Relaxed point defects in ScAgSCl2 (P21/m)

Each is one defect in a periodic cell, named by the atoms that it adds and removes. Nearby atoms may have rearranged, and its site needn't be the most stable one. Unless it was free, the lattice is the bulk crystal's, which may come from another functional.

Sc in place of one S atom (Ag10Cl20S9Sc11, charge -1, atomic moments summing to 1.4 μB), loosely relaxed in r2SCAN+rVV10:
50
Lattice="-6.9423 7.4296 -0.1206 6.8534 0 -8.6093 -7.0312 -3.7148 -8.8504" pbc="T T T"
Ag -7.065 3.153 -16.293
Sc -3.02 0.898 -16.139
Cl -4.133 -0.909 -14.693
Cl -3.942 2.825 -14.662
Sc -5.72 4.651 -14.076
Cl -1.34 -2.871 -13.914
Cl -6.123 2.939 -12.055
Cl -3.431 -2.815 -11.857
Cl 0.782 -1.069 -11.918
Cl -3.069 0.986 -11.864
Cl -3.093 4.701 -11.889
Cl -6.377 -0.785 -11.806
Cl 0.557 2.722 -11.589
Sc -4.29 -0.881 -10.606
Sc -11.273 2.755 -10.622
Sc -4.107 2.798 -10.489
Sc 2.808 -0.894 -10.317
Ag -0.475 0.922 -9.952
Ag -7.461 4.576 -10.048
Ag -0.456 4.823 -9.851
Ag -7.371 0.626 -9.849
S -9.03 2.683 -9.204
S -2.092 -0.889 -9.106
S -9.139 -1.006 -9.004
S -2.078 2.868 -8.95
S -5.062 4.639 -8.972
S -4.986 0.99 -8.93
S -2.171 6.504 -8.845
Ag -5.244 -2.7 -8.737
S 1.906 0.882 -8.711
S 1.871 4.65 -8.682
Ag -6.66 2.671 -7.799
Ag 0.258 -0.908 -7.68
Ag 0.339 2.836 -7.602
Sc -9.752 4.624 -7.638
Ag -7.082 -1.33 -7.491
Sc -2.883 0.942 -7.448
Sc -3.024 4.635 -7.323
Sc 4.037 0.917 -7.111
Cl -7.69 4.613 -6.219
Cl -7.816 0.853 -6.116
Cl -3.869 -0.936 -5.99
Cl -0.863 0.977 -6.032
Cl -4.052 2.732 -6.03
Cl -0.941 4.712 -6.002
Cl -4.129 6.465 -5.987
Cl -3.113 0.951 -3.078
Cl -3.169 4.58 -3.092
Cl -6.342 6.564 -2.948
Sc -4.184 2.777 -1.695

Sc in place of one S atom (Ag10Cl20S9Sc11, charge +2, atomic moments summing to 0.7 μB), relaxed in r2SCAN+rVV10:
50
Lattice="-6.9423 7.4296 -0.1206 6.8534 0 -8.6093 -7.0312 -3.7148 -8.8504" pbc="T T T"
Sc -2.969 0.813 -16.009
Sc 0.971 -2.779 -14.956
Cl -4.095 2.949 -14.685
Cl -4.167 -0.878 -14.611
Cl -1.286 -2.784 -14.222
Cl -3.116 0.978 -11.773
Cl -6.275 2.789 -11.756
Cl -3.147 4.673 -11.813
Cl -3.283 -2.799 -11.574
Cl -6.334 -0.979 -11.568
Cl 0.683 -0.964 -11.644
Cl 0.683 2.723 -11.596
Sc -4.218 -0.79 -10.452
Sc -11.236 2.656 -10.526
Ag -0.772 4.671 -10.509
Ag -7.784 0.935 -10.429
Sc -4.205 2.848 -10.402
Sc 2.753 -0.916 -10.26
Ag -7.409 4.672 -10.064
Ag -0.583 0.882 -9.974
Ag -6.264 -2.767 -9.344
S -9.038 -1.014 -8.916
S -9.112 2.818 -8.946
S -2.038 2.868 -8.891
S -2.149 -0.988 -8.827
S -4.889 1.003 -8.789
S -5.005 4.647 -8.802
S -2.141 6.563 -8.76
S 1.867 0.927 -8.712
S 2.017 4.517 -8.704
Ag -6.725 -0.483 -7.995
Ag -6.685 2.678 -7.953
Ag 0.193 6.017 -8.045
Ag 0.325 -0.927 -7.635
Ag 0.263 2.816 -7.627
Sc -2.781 1.059 -7.309
Sc -9.355 4.626 -7.249
Sc -2.907 4.69 -7.193
Sc 3.846 0.921 -7.116
Cl -3.987 -1.101 -5.978
Cl -7.809 0.956 -6.007
Cl -0.793 0.872 -5.927
Cl -3.926 2.757 -5.908
Cl -7.41 4.576 -5.937
Cl -0.808 4.732 -5.894
Cl -4.095 6.479 -5.873
Cl -3.069 4.631 -3.082
Cl -3.004 0.858 -3.027
Cl -6.242 6.606 -2.929
Sc -4.067 2.695 -1.743

Sc in place of one S atom (Ag10Cl20S9Sc11, charge -2, atomic moments summing to 0.7 μB), loosely relaxed in r2SCAN+rVV10:
50
Lattice="-6.9423 7.4296 -0.1206 6.8534 0 -8.6093 -7.0312 -3.7148 -8.8504" pbc="T T T"
Ag -6.947 2.726 -16.353
Sc -3.037 0.882 -16.138
Cl -3.962 -0.988 -14.749
Cl -3.94 2.837 -14.587
Sc -5.822 4.662 -14.479
Cl -1.279 -2.828 -13.856
Cl 0.778 -1.077 -11.856
Cl -6.183 2.901 -11.942
Cl -3.455 -2.798 -11.752
Cl -6.412 -0.842 -11.77
Cl -3.161 0.92 -11.8
Cl -3.083 4.649 -11.807
Cl 0.55 2.675 -11.597
Sc -11.403 2.775 -10.531
Sc -4.151 2.758 -10.459
Sc -4.397 -0.915 -10.437
Sc 2.791 -0.91 -10.295
Ag -7.448 0.915 -10.161
Ag -7.532 4.658 -10.115
Ag -0.465 4.708 -10.02
Ag -0.371 0.797 -9.939
S -9.132 2.734 -9.18
S -9.062 -0.903 -9.091
S -2.143 -0.86 -9.033
S -2.089 2.813 -8.929
S -5.072 4.628 -8.924
S -2.11 6.427 -8.931
S -5.042 1.027 -8.819
S 2.015 0.883 -8.691
S 1.839 4.544 -8.664
Ag -5.446 -2.747 -8.645
Ag -6.767 2.765 -7.904
Ag 0.372 -0.881 -7.622
Ag -6.906 -0.843 -7.614
Ag 0.315 2.688 -7.647
Sc -9.887 4.641 -7.645
Sc -2.911 0.966 -7.388
Sc -2.992 4.664 -7.339
Sc 4.495 0.925 -7.175
Cl -7.743 4.671 -6.253
Cl -7.882 1.032 -6.062
Cl -0.874 0.941 -5.982
Cl -4.036 2.771 -6
Cl -3.931 6.554 -6.022
Cl -3.836 -0.934 -5.882
Cl -0.952 4.56 -5.944
Cl -3.1 0.929 -3.077
Cl -3.23 4.628 -3.086
Cl -6.372 6.555 -3.019
Sc -4.149 2.767 -1.702

Sc in place of one Ag atom (Ag9Cl20S10Sc11, charge +2), loosely relaxed in r2SCAN+rVV10:
50
Lattice="-6.9423 7.4296 -0.1206 6.8534 0 -8.6093 -7.0312 -3.7148 -8.8504" pbc="T T T"
Ag -6.681 2.642 -16.592
Sc -2.995 0.948 -15.908
Cl -0.73 -2.703 -14.638
Cl -3.945 -0.932 -14.559
Cl -4.071 2.77 -14.581
Cl -6.301 -0.96 -11.774
Cl -3.139 -2.835 -11.686
Cl -3.19 0.989 -11.698
Cl -6.357 2.881 -11.689
Cl -3.205 4.661 -11.699
Cl 0.64 -0.834 -11.507
Cl 0.729 2.759 -11.54
Sc -4.226 -0.926 -10.487
Sc -11.166 2.739 -10.485
Sc -4.294 2.841 -10.379
Sc 2.726 -0.9 -10.216
Ag -7.482 0.967 -10.222
Ag -0.565 4.552 -9.972
Ag -7.498 4.743 -10.05
Ag -0.517 0.935 -9.827
S -9.083 2.811 -8.9
S -5.141 -2.716 -8.768
S -8.74 -0.918 -8.822
S -2.194 -0.928 -8.804
S -5.154 0.85 -8.776
S -2.166 2.761 -8.837
S -2.074 6.493 -8.792
S -4.998 4.68 -8.71
S 2.012 0.987 -8.594
S 2.017 4.559 -8.636
Ag -6.675 2.942 -7.812
Ag 0.318 -0.931 -7.592
Ag 0.267 2.728 -7.583
Sc -6.527 -0.925 -7.456
Sc -9.871 4.646 -7.304
Sc -2.928 0.954 -7.211
Sc -2.854 4.626 -7.161
Sc 4.066 0.908 -7.069
Cl -4.293 -0.917 -5.956
Cl -7.591 0.877 -6.041
Cl -7.85 4.674 -5.973
Cl -0.878 0.842 -5.907
Cl -3.996 2.786 -5.865
Cl -0.737 4.613 -5.922
Cl -3.861 6.515 -5.819
Cl -2.971 0.906 -2.978
Cl -2.973 4.64 -2.953
Cl -6.181 6.382 -2.96
Sc -4.062 2.75 -1.687
Ag -0.454 0.857 -1.387

Sc in place of one Ag atom (Ag9Cl20S10Sc11, charge +1, atomic moments summing to 0.7 μB), loosely relaxed in r2SCAN+rVV10:
50
Lattice="-6.9423 7.4296 -0.1206 6.8534 0 -8.6093 -7.0312 -3.7148 -8.8504" pbc="T T T"
Ag -6.701 2.61 -16.586
Sc -2.988 0.941 -15.914
Cl -0.744 -2.698 -14.673
Cl -3.951 -0.941 -14.575
Cl -4.078 2.764 -14.586
Cl -6.34 -0.955 -11.788
Cl -3.129 -2.795 -11.675
Cl -3.18 0.951 -11.686
Cl -6.357 2.889 -11.695
Cl -3.187 4.644 -11.695
Cl 0.654 -0.833 -11.508
Cl 0.772 2.749 -11.53
Sc -11.17 2.799 -10.474
Sc -4.32 -0.931 -10.391
Sc -4.293 2.778 -10.376
Sc 2.735 -0.934 -10.204
Ag -7.471 0.97 -10.212
Ag -7.525 4.745 -10.085
Ag -0.551 4.55 -9.996
Ag -0.53 0.924 -9.844
S -9.074 2.811 -8.901
S -8.781 -0.925 -8.837
S -2.205 -0.936 -8.804
S -2.15 2.775 -8.839
S -2.072 6.49 -8.799
S -5.139 -2.783 -8.729
S -5.153 0.928 -8.743
S -4.998 4.68 -8.706
S 2.024 0.973 -8.602
S 2.034 4.569 -8.63
Ag -6.703 2.972 -7.795
Ag 0.31 -0.941 -7.607
Ag 0.304 2.741 -7.605
Sc -6.45 -0.924 -7.518
Sc -9.883 4.633 -7.316
Sc -2.93 0.955 -7.236
Sc -2.878 4.65 -7.178
Sc 4.081 0.9 -7.067
Cl -7.613 0.868 -6.071
Cl -7.876 4.689 -5.956
Cl -4.266 -0.911 -5.923
Cl -0.881 0.853 -5.926
Cl -3.98 2.79 -5.874
Cl -0.762 4.594 -5.926
Cl -3.881 6.515 -5.81
Cl -2.972 0.903 -2.955
Cl -2.955 4.661 -2.953
Cl -6.184 6.383 -2.964
Sc -4.016 2.789 -1.646
Ag -0.437 0.86 -1.371
